Relaxed crystal structures

Ca(H2PO4)2·H2O (P-1), relaxed in r2SCAN+rVV10:
{"group": "P-1", "cell": {"a": 5.582, "b": 6.14, "c": 11.85, "alpha": 93.12, "beta": 96.38, "gamma": 114.05}, "sites": [["Ca", "2i", 0.0389, 0.2747, 0.1034], ["H", "2i", 0.0459, 0.2146, 0.4921], ["H", "2i", 0.0494, 0.639, 0.3079], ["H", "2i", 0.1609, 0.618, 0.6948], ["H", "2i", 0.3105, 0.4338, 0.7927], ["H", "2i", 0.3418, 0.7926, 0.5219], ["H", "2i", 0.4364, 0.0452, 0.1955], ["P", "2i", 0.2707, 0.1136, 0.3738], ["P", "2i", 0.4692, 0.2226, 0.9019], ["O", "2i", 0.0698, 0.5014, 0.7458], ["O", "2i", 0.1498, 0.2761, 0.4286], ["O", "2i", 0.1736, 0.8717, 0.4216], ["O", "2i", 0.2143, 0.0984, 0.2455], ["O", "2i", 0.2384, 0.1593, 0.9671], ["O", "2i", 0.253, 0.6718, 0.0348], ["O", "2i", 0.4061, 0.9779, 0.8281], ["O", "2i", 0.418, 0.7534, 0.5939], ["O", "2i", 0.4787, 0.4153, 0.817]]}
